Relaxed structures: amorphous SiO2/HfO2 with an oxide layer of 75% Y and 25% V

Each slab has the added oxide between SiO2 below and HfO2 above. Learned potentials melted, quenched and relaxed it. DFT then relaxed only its middle, for up to 12 steps.

A slab (Hf24O110Si24V2Y6), relaxed in r2SCAN:
166
Lattice="10.5 0 0 0 10.5 0 0 0 30" pbc="T T F"
O 1.498 8.148 5.467
O 4.139 8.991 5.597
O 9.318 9.075 5.569
O 6.758 9.815 5.837
O 3.448 6.298 5.887
Si 2.994 7.885 6.07
Si 0.307 8.926 6.258
O 0.81 10.486 6.362
Si 5.265 9.789 6.523
Si 8.231 9.89 6.495
O 5.073 0.924 6.697
O 8.931 0.849 6.887
O 4.364 3.748 6.928
O 0.397 2.699 7.139
Si 3.603 5.219 7.148
Si 0.012 1.104 7.25
Si 4.455 2.186 7.534
O 2.082 4.79 7.578
O 2.952 1.601 7.733
O 2.825 8.132 7.678
O 10.45 8.149 7.677
O 5.263 8.869 7.9
O 8.076 9.159 7.928
Si 1.056 3.74 8.248
O 4.382 6.175 8.256
O 8.307 6.559 8.348
Si 4.171 7.804 8.536
Si 9.045 8.014 8.506
O 0.596 0.721 8.748
O 5.297 2.321 8.933
O 6.665 4.502 9.049
Si 2.056 1.378 9.066
O 10.365 4.466 9.055
O 1.794 2.937 9.451
Si 7.559 5.769 9.58
O 7.756 2.099 9.675
Si 6.452 3.069 9.728
O 9.519 8.164 10.016
O 3.826 8.065 10.083
O 2.799 0.748 10.36
O 6.69 6.84 10.45
Si 9.959 4.321 10.619
O 8.554 5.115 10.669
O 9.372 0.173 10.79
Si 8.662 1.605 10.939
O 9.757 2.776 11.129
O 5.997 3.265 11.299
Si 9.341 9.136 11.267
O 0.521 5.033 11.59
Si 3.977 8.267 11.685
Si 3.33 0.696 11.914
Si 6.78 7.607 11.912
O 4.934 0.989 11.991
O 5.522 8.612 11.963
O 7.978 8.682 11.965
O 7.613 1.371 12.157
O 0.037 8.832 12.3
O 3.155 9.584 12.278
Si 6.136 1.997 12.359
O 3.614 6.99 12.607
O 2.617 1.771 12.9
O 6.755 6.547 13.133
Si 0.266 5.059 13.211
O 9.208 4.904 13.508
Y 5.027 5.193 13.604
O 0.724 6.627 13.669
Si 0.019 8.12 13.745
O 6.117 2.595 13.831
O 1.223 3.914 13.815
Si 2.347 2.79 14.216
O 8.988 8.124 14.343
O 3.634 3.719 14.601
Y 2.902 7.832 14.646
O 0.961 8.936 14.726
Y 8.22 6.004 15.018
O 4.353 6.373 15.183
O 1.871 1.854 15.424
O 6.48 4.699 15.506
O 3.375 9.7 15.595
Hf 6.858 2.787 15.704
O 6.861 9.898 15.67
V 8.389 9.175 15.769
O 10.031 5.499 16.027
O 9.519 10.29 16.156
Y 1.33 0.01 16.264
O 8.578 2.504 16.582
Y 3.795 4.989 16.705
O 1.927 6.798 16.678
O 5.45 2.062 16.802
O 8.462 7.849 16.854
Y 4.893 10.202 16.871
Si 0.79 5.59 16.953
O 1.778 4.31 17.174
O 5.386 8.091 17.519
O 0.737 0.925 18.215
O 0.215 6.155 18.428
O 3.163 9.214 18.368
O 3.745 1.158 18.505
O 7.155 1.08 18.575
Hf 8.814 2.41 18.558
O 3.884 3.706 18.616
O 7.143 3.651 18.583
O 3.882 6.446 18.615
O 7.142 6.411 18.642
O 0.253 8.729 18.564
Hf 1.988 2.44 18.827
O 0.112 3.386 18.812
Hf 2.055 7.573 18.812
Hf 8.971 7.623 18.929
Hf 5.481 2.284 18.954
V 5.735 7.522 19.031
O 7.249 8.794 19.019
O 9.169 0.897 20.015
Hf 0.348 10.227 20.006
Hf 3.618 10.237 20.098
Hf 0.194 4.882 20.163
Hf 7.237 4.951 20.155
Hf 3.766 5.053 20.173
Hf 7.389 10.364 20.179
O 1.955 6.109 20.273
O 9.022 6.128 20.309
O 5.464 0.74 20.36
O 1.982 0.963 20.379
O 5.52 6.096 20.425
O 5.169 8.637 20.373
O 2.026 3.606 20.534
O 5.5 3.555 20.613
O 8.872 3.599 20.578
O 1.987 8.823 20.574
O 9.125 8.899 20.587
O 0.235 4.72 22.242
O 3.735 4.715 22.245
O 7.217 4.718 22.247
O 0.234 9.97 22.247
O 3.719 9.963 22.242
O 7.239 9.965 22.247
O 0.229 2.196 22.445
O 3.728 2.186 22.428
O 7.223 2.192 22.435
O 0.234 7.442 22.434
O 3.732 7.439 22.436
O 7.235 7.442 22.444
Hf 1.982 3.31 22.726
Hf 5.474 3.312 22.73
Hf 8.976 3.307 22.727
Hf 1.982 8.56 22.728
Hf 5.482 8.553 22.726
Hf 8.985 8.561 22.733
Hf 0.23 0.724 23.831
Hf 3.726 0.723 23.823
Hf 7.226 0.726 23.825
Hf 0.234 5.976 23.825
Hf 3.731 5.972 23.829
Hf 7.23 5.971 23.831
O 1.983 4.682 24.197
O 5.476 4.68 24.208
O 8.979 4.682 24.194
O 1.978 9.932 24.203
O 5.476 9.932 24.189
O 8.984 9.933 24.205
O 1.983 1.874 24.254
O 5.473 1.872 24.254
O 8.972 1.873 24.253
O 1.981 7.124 24.255
O 5.48 7.122 24.256
O 8.986 7.122 24.257

A slab (Hf24O110Si24V2Y6), relaxed in r2SCAN:
166
Lattice="10.5 0 0 0 10.5 0 0 0 30" pbc="T T F"
O 9.98 6.447 5.409
O 8.835 9.25 5.429
O 8.344 1.584 5.836
O 1.002 4.284 5.755
Si 9.176 7.733 6.047
O 4.013 0.08 6.21
O 3.7 4.014 6.172
O 8.813 4.104 6.15
Si 10.143 5.045 6.249
O 7.734 7.048 6.239
O 5.351 8.254 6.203
O 2.123 1.965 6.275
Si 8.335 0.041 6.358
O 6.27 3.27 6.421
Si 2.203 3.553 6.58
O 1.362 9.98 6.634
Si 7.845 2.907 6.671
O 6.756 10.362 6.698
O 5.545 5.747 6.79
Si 5.262 9.753 6.826
Si 2.582 0.539 6.863
Si 6.294 7.138 6.92
Si 5.084 4.227 6.989
O 10.095 8.07 7.344
O 9.394 0.018 7.613
Si 0.196 9.522 7.699
O 10.331 5.324 7.851
O 1.98 3.914 8.169
O 7.871 2.614 8.286
O 4.989 9.603 8.413
O 2.798 0.661 8.462
O 6.611 7.559 8.467
O 4.756 4.007 8.558
Si 0.583 4.335 8.898
O 10.26 2.956 9.071
O 0.914 9.46 9.148
Si 6.052 8.768 9.372
Si 8.817 2.467 9.595
Si 2.082 10.47 9.732
O 7.328 9.62 9.812
Si 4.759 3.347 10.022
O 9.081 0.984 10.118
O 5.649 1.961 10.137
O 0.789 5.163 10.257
O 2.853 9.295 10.532
O 3.306 2.935 10.62
O 5.253 8.254 10.676
O 8.253 3.378 10.816
O 1.643 1.01 10.889
Si 8.362 10.262 10.901
O 5.349 4.46 11.02
Si 4.157 9.083 11.533
O 9.441 9.255 11.484
Si 5.854 1.251 11.591
Si 2.323 2.263 11.72
O 4.738 0.086 11.781
Y 0.872 8.224 11.832
O 7.308 0.588 11.906
Si 0.728 4.884 11.88
O 1.196 3.351 12.099
Si 8.449 3.919 12.345
O 9.671 4.97 12.328
O 1.54 6.108 12.517
Si 5.583 4.179 12.611
O 5.743 2.473 12.693
O 3.438 8.234 12.658
O 7.118 4.649 12.895
O 3.03 1.789 13.079
O 8.717 2.643 13.344
O 4.458 4.853 13.495
O 0.822 8.524 13.804
O 6.478 9.646 13.966
Y 3.291 6.621 14.076
O 0.057 0.991 14.204
Si 9.825 2.39 14.57
Y 6.975 1.181 14.654
Si 3.406 1.549 14.662
O 0.124 3.693 14.915
O 5.048 7.557 14.87
O 2.845 10.493 14.936
O 4.943 1.576 15.125
Hf 0.627 9.874 15.155
V 6.155 8.753 15.339
O 2.672 2.636 15.586
O 7.479 7.82 15.795
O 8.844 2.058 15.87
O 2.386 8.123 16.028
O 9.663 9.348 16.343
O 6.985 10.474 16.427
O 4.787 9.452 16.499
V 3.061 9.531 16.556
O 9.367 5.99 16.77
O 4.838 4.894 16.947
O 1.531 0.039 16.96
Y 10.103 4.099 16.986
O 1.747 5.043 17.011
Hf 3.269 3.763 17.1
Hf 8.776 7.695 17.311
Y 8.901 0.568 17.713
Y 5.5 0.429 18.123
O 0.47 2.299 18.305
O 3.678 2.123 18.365
O 0.32 7.645 18.441
O 3.371 9.915 18.382
O 7.17 1.724 18.479
O 6.994 6.886 18.476
O 3.667 7.236 18.551
Hf 5.234 5.879 18.666
Hf 1.766 6.224 18.715
O 8.125 9.228 18.714
Hf 1.77 0.694 18.941
O 8.807 3.89 19.094
O 3.318 4.714 19.12
O 10.455 10.387 19.257
O 0.658 4.931 19.631
O 5.727 4.282 19.798
O 5.538 9.524 19.828
Hf 7.302 2.943 20.003
Hf 10.491 3.17 20.083
Hf 7.119 8.186 20.077
Hf 3.727 8.586 20.102
Hf 3.931 3.111 20.182
Hf 0.238 8.63 20.184
O 2.066 9.793 20.44
O 1.99 2.152 20.517
O 5.437 1.863 20.608
O 5.351 7.074 20.591
O 1.938 7.261 20.568
O 8.947 1.914 20.699
O 8.997 7.536 20.658
O 0.201 3.152 22.255
O 3.7 3.15 22.259
O 7.204 3.155 22.261
O 0.206 8.401 22.268
O 3.715 8.404 22.266
O 7.21 8.406 22.271
O 0.206 0.627 22.45
O 3.706 0.628 22.456
O 7.206 0.631 22.462
O 0.206 5.88 22.454
O 3.706 5.881 22.453
O 7.205 5.882 22.461
Hf 1.955 1.746 22.74
Hf 5.455 1.746 22.747
Hf 8.957 1.746 22.743
Hf 1.956 6.997 22.748
Hf 5.457 6.998 22.753
Hf 8.957 7 22.753
Hf 0.203 4.41 23.838
Hf 3.702 4.411 23.84
Hf 7.204 4.411 23.845
Hf 0.208 9.664 23.846
Hf 3.707 9.662 23.848
Hf 7.207 9.664 23.852
O 1.952 3.121 24.209
O 5.453 3.121 24.214
O 8.955 3.122 24.212
O 1.959 8.372 24.217
O 5.458 8.374 24.222
O 8.958 8.373 24.225
O 1.954 0.314 24.271
O 5.454 0.314 24.276
O 8.961 0.315 24.273
O 1.955 5.56 24.269
O 5.452 5.56 24.276
O 8.957 5.561 24.273

A slab (Hf24O110Si24V2Y6), relaxed in r2SCAN:
166
Lattice="10.5 0 0 0 10.5 0 0 0 29" pbc="T T F"
O 6.786 10.088 5.074
O 1.712 0.873 5.203
O 9.535 0.22 5.28
O 4.285 0.281 5.268
O 4.627 8.132 5.334
O 7.779 2.079 5.634
O 3.583 2.873 5.626
O 4.343 5.45 5.581
O 2.183 6.984 5.649
Si 5.308 9.598 5.685
Si 8.001 0.454 5.812
Si 3.167 1.306 5.835
Si 0.483 0.132 6.014
Si 3.774 6.914 6.045
O 9.868 6.897 5.959
O 8.024 4.979 6.225
O 0.832 9.074 6.288
Si 4.42 4.039 6.409
Si 0.841 7.464 6.437
Si 7.532 3.424 6.558
O 5.934 3.531 6.616
Si 8.569 6.41 6.848
O 7.524 7.674 7.09
O 5.565 9.463 7.282
O 7.997 10.326 7.342
O 3.092 1.121 7.441
O 0.487 0.898 7.461
O 3.866 6.94 7.69
Si 7.041 9.083 7.844
O 8.294 2.97 7.909
O 3.903 4.361 7.923
O 1.005 6.893 7.961
Si 1.804 0.98 8.406
O 9.058 6.115 8.358
Si 3.947 5.738 8.796
O 0.451 4.406 8.89
Si 0.075 5.986 8.918
O 2.02 10.086 9.211
O 7.039 8.947 9.419
O 1.684 2.157 9.471
Si 8.181 3.106 9.552
O 5.275 5.839 9.726
Si 0.521 3.177 9.918
O 2.754 5.598 9.911
O 9.593 2.432 9.997
O 8.139 4.629 10.139
O 6.927 2.327 10.232
O 0.426 6.522 10.403
Si 2.105 9.482 10.678
O 2.683 7.983 10.757
O 8.398 7.302 10.942
Si 7.611 8.739 10.922
Si 1.962 6.511 11.019
O 8.658 9.998 11.151
Si 5.265 5.407 11.326
O 0.938 3.551 11.447
Si 8.144 5.734 11.359
O 0.712 9.534 11.436
O 5.087 3.805 11.453
O 3.273 10.176 11.587
Si 6.14 2.574 11.661
O 5.112 1.346 11.979
O 6.676 5.758 12
O 6.398 8.781 11.96
Si 9.929 10.241 12.109
O 4.237 6.294 12.153
O 10.448 1.27 12.444
O 9.118 5.201 12.487
Si 3.747 0.859 12.617
O 1.742 6.331 12.593
Y 4.504 8.313 12.649
Si 1.026 2.473 12.656
O 2.575 1.951 12.797
O 7.144 2.697 12.894
O 9.595 9.463 13.471
Y 0.145 5.582 13.77
O 3.962 0.021 13.987
O 0.793 3.325 14.007
Y 8.104 3.002 14.752
O 3.917 8.06 14.841
O 9.422 1.069 15.119
Hf 8.998 9.003 15.247
O 1.711 0.743 15.297
O 9.869 7.257 15.272
O 6.524 4.489 15.39
O 9.322 4.574 15.429
O 7.166 8.717 15.555
Y 2.27 3.259 15.696
O 3.928 4.787 15.725
Hf 3.277 9.835 15.797
O 1.375 5.453 15.907
Hf 3.046 6.663 15.949
O 4.789 2.27 15.987
V 0.213 0.904 16.148
V 5.324 3.883 16.318
O 1.929 8.296 16.397
Hf 9.857 5.845 16.779
O 0.472 2.383 16.934
O 7.441 2.455 16.9
O 10.151 9.867 16.871
O 4.856 10.187 16.961
Y 6.362 8.419 17.529
O 8.165 6.878 17.569
O 4.135 7.005 17.55
Hf 6.012 1.32 17.663
O 2.604 3.38 17.848
O 7.401 10.347 17.817
O 2.289 10.382 17.771
O 5.567 3.765 18.061
Hf 0.941 8.774 18.202
O 9.875 4.435 18.357
O 0.218 6.936 18.359
Hf 0.836 3.141 18.947
Y 7.992 3.504 18.998
O 4.574 1.624 19.125
O 9.747 1.772 19.225
Hf 3.438 0.031 19.395
Hf 8.601 0.133 19.415
O 4.793 8.917 19.417
Hf 3.805 3.656 19.462
Hf 8.803 7.092 19.465
O 9.928 9.093 19.459
Hf 3.888 7.172 19.552
O 7.118 1.586 19.771
O 4.638 5.389 19.811
O 7.445 8.55 19.779
O 2.223 8.579 19.785
O 2.059 1.701 19.914
O 1.95 4.729 19.862
O 7.613 5.42 19.89
O 3.264 3.431 21.509
O 8.515 3.427 21.505
O 3.264 6.93 21.508
O 8.513 6.926 21.506
O 3.264 10.428 21.508
O 8.513 10.426 21.506
O 0.735 3.427 21.704
O 5.986 3.427 21.703
O 0.736 6.929 21.703
O 5.985 6.927 21.701
O 0.736 10.429 21.703
O 5.985 10.427 21.701
Hf 1.848 1.679 21.992
Hf 7.098 1.677 21.988
Hf 1.849 5.18 21.992
Hf 7.099 5.177 21.988
Hf 1.85 8.679 21.991
Hf 7.098 8.678 21.988
Hf 4.513 3.427 23.093
Hf 9.761 3.427 23.092
Hf 4.512 6.926 23.092
Hf 9.761 6.926 23.091
Hf 4.512 10.426 23.093
Hf 9.762 10.426 23.092
O 0.406 1.677 23.516
O 3.215 1.68 23.466
O 5.657 1.677 23.514
O 8.464 1.68 23.463
O 0.405 5.177 23.514
O 3.215 5.184 23.468
O 5.657 5.176 23.514
O 8.464 5.179 23.464
O 0.406 8.678 23.515
O 3.215 8.68 23.467
O 5.658 8.676 23.512
O 8.464 8.678 23.463

A slab (Hf24O110Si24V2Y6), relaxed in r2SCAN:
166
Lattice="10.5 0 0 0 10.5 0 0 0 29" pbc="T T F"
O 10.209 9.089 5.271
O 5.078 9.391 5.336
O 7.659 10.104 5.261
O 9.969 1.146 5.358
O 5.818 1.536 5.376
O 4.571 6.675 5.452
O 2.568 8.235 5.471
O 1.618 2.688 5.621
Si 6.171 0 5.837
O 4.926 4.071 5.823
Si 9.177 10.267 5.791
O 2.42 5.132 5.862
Si 4.148 8.184 5.925
O 7.561 3.459 6.011
Si 1.2 8.951 5.985
O 1.77 10.483 5.997
Si 0.911 1.338 6.127
Si 6.017 2.934 6.215
Si 4.015 5.354 6.24
Si 1.333 4.062 6.456
O 10.188 4.301 6.463
Si 8.727 3.839 7.1
O 0.701 8.116 7.289
O 9.097 10.41 7.431
O 6.209 0.022 7.467
O 4.386 8.223 7.548
O 0.667 1.459 7.727
O 5.759 2.565 7.786
O 4.184 5.686 7.849
O 1.819 3.884 7.977
O 8.077 5.046 7.961
O 8.884 2.545 8.073
Si 9.695 1.157 8.317
Si 5.887 1.155 8.577
Si 4.749 7.035 8.608
O 6.361 6.863 8.818
Si 0.97 7.788 8.824
O 1.466 6.265 8.896
O 2.154 9.056 8.976
O 4.494 0.195 9.254
Si 1.791 4.753 9.301
Si 7.366 5.681 9.306
Si 3.597 9.371 9.748
O 9.796 0.768 9.834
O 6.77 1.411 9.88
O 4.249 7.84 9.923
O 6.341 4.691 10.113
O 0.111 8.087 10.138
O 3.164 4.713 10.164
O 0.682 4.053 10.264
O 8.436 6.171 10.458
Y 0.707 10.1 10.796
O 1.907 1.674 11.159
O 2.947 9.634 11.229
Si 1.066 3.003 11.449
Si 6.748 1.526 11.518
Si 6.214 4.488 11.723
Si 3.223 5.013 11.758
O 6.905 3.074 12.011
O 8.074 0.792 12.061
O 5.415 0.93 12.124
O 10.191 2.598 12.148
Si 8.432 6.293 12.115
O 4.671 4.493 12.246
O 2.76 6.462 12.182
O 2.036 4.003 12.429
Y 3.429 0.707 12.549
O 6.968 5.688 12.528
O 8.88 7.745 12.709
Si 9.44 1.294 12.764
O 10.376 10.48 12.849
O 9.562 5.389 12.909
Y 0.797 6.814 12.87
O 2.875 2.324 14.04
O 9.032 1.916 14.187
O 1.253 5.296 14.531
O 0.836 8.258 14.508
Y 8.94 8.821 14.636
O 3.424 10.249 14.595
V 2.126 3.751 14.684
O 6.601 8.611 14.81
O 6.405 1.954 14.886
Y 9.585 4.92 15.218
Si 7.914 1.834 15.355
O 0.685 3.008 15.501
Y 4.496 1.63 15.588
Hf 2.148 9.177 15.635
O 8.858 6.94 15.792
O 0.986 0.294 15.927
O 3.244 3.92 15.896
O 8.285 0.334 15.994
O 8.335 3.266 16.106
V 5.642 8.726 16.154
O 3.97 7.955 16.3
Si 0.765 1.739 16.543
O 5.345 10.3 16.532
O 6.717 8.333 17.54
O 9.994 1.755 17.576
O 1.937 2.123 17.613
O 4.646 2.263 17.629
O 9.771 5.181 17.582
O 1.815 8.563 17.61
O 4.495 5.393 17.843
O 9.475 8.861 17.75
O 7.266 5.295 17.864
O 1.966 5.362 17.875
Hf 8.574 6.96 17.881
Hf 8.597 0.15 18.08
O 7.358 1.826 18.088
Hf 3.181 6.991 18.088
Hf 8.446 3.601 18.184
Hf 3.371 3.73 18.174
Hf 5.744 1.857 19.321
Hf 0.58 5.27 19.326
Hf 0.64 8.858 19.292
O 4.854 0.068 19.398
Hf 0.835 1.739 19.422
Hf 5.908 5.421 19.352
O 10.023 7.02 19.366
O 4.68 7.311 19.392
O 10.023 0.147 19.503
O 10.007 3.492 19.512
Hf 5.895 8.925 19.455
O 4.719 3.653 19.699
O 7.417 10.33 19.726
O 1.95 0.062 19.811
O 2.049 3.546 19.799
O 7.23 3.674 19.83
O 2.014 7.132 19.799
O 7.289 7.096 19.765
O 0.879 1.827 21.459
O 6.129 1.83 21.463
O 0.884 5.33 21.462
O 6.132 5.328 21.462
O 0.882 8.832 21.462
O 6.132 8.831 21.464
O 3.407 1.83 21.661
O 8.658 1.828 21.659
O 3.411 5.328 21.66
O 8.66 5.329 21.657
O 3.41 8.83 21.66
O 8.659 8.829 21.666
Hf 2.296 0.078 21.945
Hf 7.547 0.079 21.949
Hf 2.297 3.579 21.946
Hf 7.546 3.579 21.946
Hf 2.299 7.079 21.946
Hf 7.548 7.078 21.948
Hf 10.133 1.827 23.047
Hf 4.884 5.327 23.049
Hf 10.133 5.327 23.047
Hf 4.884 8.829 23.049
Hf 4.882 1.828 23.05
Hf 10.136 8.828 23.05
O 0.932 0.08 23.419
O 6.18 0.08 23.421
O 0.929 3.578 23.417
O 6.179 3.578 23.419
O 0.931 7.08 23.418
O 6.181 7.077 23.42
O 3.739 0.079 23.472
O 8.99 0.081 23.474
O 3.737 3.579 23.475
O 8.988 3.579 23.47
O 3.74 7.079 23.471
O 8.99 7.076 23.474

A slab (Hf24O110Si24V2Y6), relaxed in r2SCAN:
166
Lattice="10.5 0 0 0 10.5 0 0 0 30" pbc="T T F"
O 7.376 3.233 5.229
O 6.539 0.26 5.637
Si 7.037 1.801 6.014
O 9.09 5.178 6.13
O 6.461 5.6 6.183
Si 7.638 4.477 6.27
O 8.537 1.467 6.542
O 4.227 7.091 6.643
O 10.352 9.984 6.599
O 6.605 8.215 6.702
O 0.634 2.072 6.822
O 5.668 2.308 6.754
O 10.481 7.232 6.857
Si 6.073 9.755 6.854
Si 5.798 6.813 7.012
O 4.453 9.65 6.991
Si 9.944 0.983 7.129
O 2.06 8.692 7.124
O 3.15 3.108 7.219
O 0.946 4.693 7.231
Si 10.15 5.696 7.255
Si 0.469 8.68 7.375
Si 3.575 8.362 7.461
Si 1.544 3.213 7.56
O 7.687 3.846 7.768
Si 4.573 2.698 7.88
O 6.627 10.364 8.27
O 5.784 6.479 8.62
O 9.738 0.863 8.729
O 9.519 5.755 8.748
O 4.537 1.378 8.836
O 5.279 3.87 8.795
O 3.736 7.984 9.05
O 0.088 8.867 8.957
O 1.504 2.949 9.148
Si 6.876 3.673 9.153
Si 5.978 0.838 9.401
O 6.939 2.114 9.608
Si 10.425 10.321 9.797
Si 4.904 6.928 10.017
Si 9.214 5.26 10.218
O 7.819 4.395 10.261
O 1.462 10.399 10.323
O 3.67 5.978 10.632
Si 1.083 3.285 10.68
O 0.062 4.56 10.742
O 5.861 0.083 10.792
O 6.139 6.326 10.982
O 8.873 6.62 11.006
Y 2.494 8.767 11.035
O 9.408 0.009 11.051
O 4.737 8.334 11.198
O 2.516 3.667 11.339
O 0.34 2.125 11.481
Si 7.446 6.867 11.713
Si 3.458 4.868 11.845
O 7.278 8.471 11.825
Si 5.922 9.325 11.784
Si 9.559 1.299 12.124
O 1.052 7.758 12.299
O 8.304 2.249 12.386
O 4.724 4.446 12.731
O 2.487 5.641 12.978
O 7.628 5.993 13.116
O 5.646 9.934 13.227
Si 1.111 6.456 13.27
O 10.093 0.509 13.45
O 10.244 5.603 13.406
Y 6.908 3.55 13.545
O 2.372 9.632 13.707
O 9.265 8 13.791
Si 8.958 6.441 14.037
Hf 0.291 9.293 13.986
O 6.968 1.202 14.715
O 4.214 7.794 14.668
Si 6.204 10.247 14.742
O 1.328 7.095 14.757
Y 4.078 5.465 14.861
V 3.512 9.256 15.018
O 5.977 4.693 15.233
O 8.287 3.291 15.268
O 7.078 9.133 15.418
O 4.731 10.46 15.461
O 8.631 6.18 15.563
O 3.149 3.794 15.691
Si 7.989 1.824 15.909
O 0.135 9.082 15.929
O 9.257 1.012 16.399
O 2.622 9.089 16.441
V 1.379 7.608 16.491
Y 8.511 8.233 16.736
Y 7.456 4.73 16.839
O 2.733 6.561 16.921
O 6.977 2.082 17.172
Hf 3.127 3.155 17.468
O 0.195 7.111 17.462
O 1.955 1.558 17.74
O 7.683 6.614 18.016
Y 10.331 0.873 18.27
O 7.833 9.619 18.335
O 4.556 1.937 18.46
O 1.814 4.322 18.482
O 4.489 4.462 18.511
Hf 6.47 0.917 18.77
O 8.329 4.224 18.828
O 1.364 9.81 18.837
O 4.863 10.015 18.839
Hf 3.125 6.031 18.922
Hf 3.083 0.533 19.154
O 4.544 7.258 19.261
O 8.399 1.184 19.496
O 10.466 2.42 19.894
Hf 8.141 6.155 19.878
O 1.715 6.921 19.907
O 9.582 7.728 20.033
O 6.415 2.382 20.233
O 2.933 2.277 20.333
Hf 4.705 3.427 20.262
Hf 8.312 9.344 20.288
Hf 8.437 3.05 20.367
Hf 1.233 3.811 20.351
O 6.94 7.739 20.445
Hf 1.006 8.64 20.398
Hf 5.106 8.706 20.377
O 9.964 4.844 20.825
O 3.167 4.862 20.8
O 6.747 4.91 20.834
O 3.091 9.766 20.804
O 6.52 10.242 20.812
O 10.104 10.134 20.867
O 1.34 3.643 22.474
O 4.834 3.644 22.473
O 8.337 3.648 22.468
O 1.334 8.894 22.471
O 4.843 8.895 22.469
O 8.333 8.896 22.471
O 1.336 0.919 22.671
O 4.839 0.919 22.664
O 8.337 0.924 22.655
O 1.339 6.169 22.666
O 4.837 6.171 22.662
O 8.336 6.172 22.664
Hf 3.087 5.054 22.958
Hf 6.586 5.056 22.953
Hf 10.086 5.057 22.954
Hf 3.086 10.306 22.954
Hf 6.589 10.304 22.953
Hf 10.084 10.306 22.955
Hf 8.337 2.39 24.05
Hf 1.337 2.392 24.058
Hf 4.839 2.389 24.055
Hf 1.337 7.64 24.054
Hf 4.838 7.64 24.053
Hf 8.336 7.641 24.055
O 3.086 3.682 24.432
O 6.585 3.681 24.424
O 10.085 3.684 24.425
O 3.087 8.933 24.423
O 6.586 8.932 24.429
O 10.082 8.934 24.426
O 3.088 1.241 24.481
O 6.591 1.239 24.478
O 10.082 1.242 24.481
O 3.088 6.492 24.482
O 6.585 6.49 24.481
O 10.086 6.492 24.48
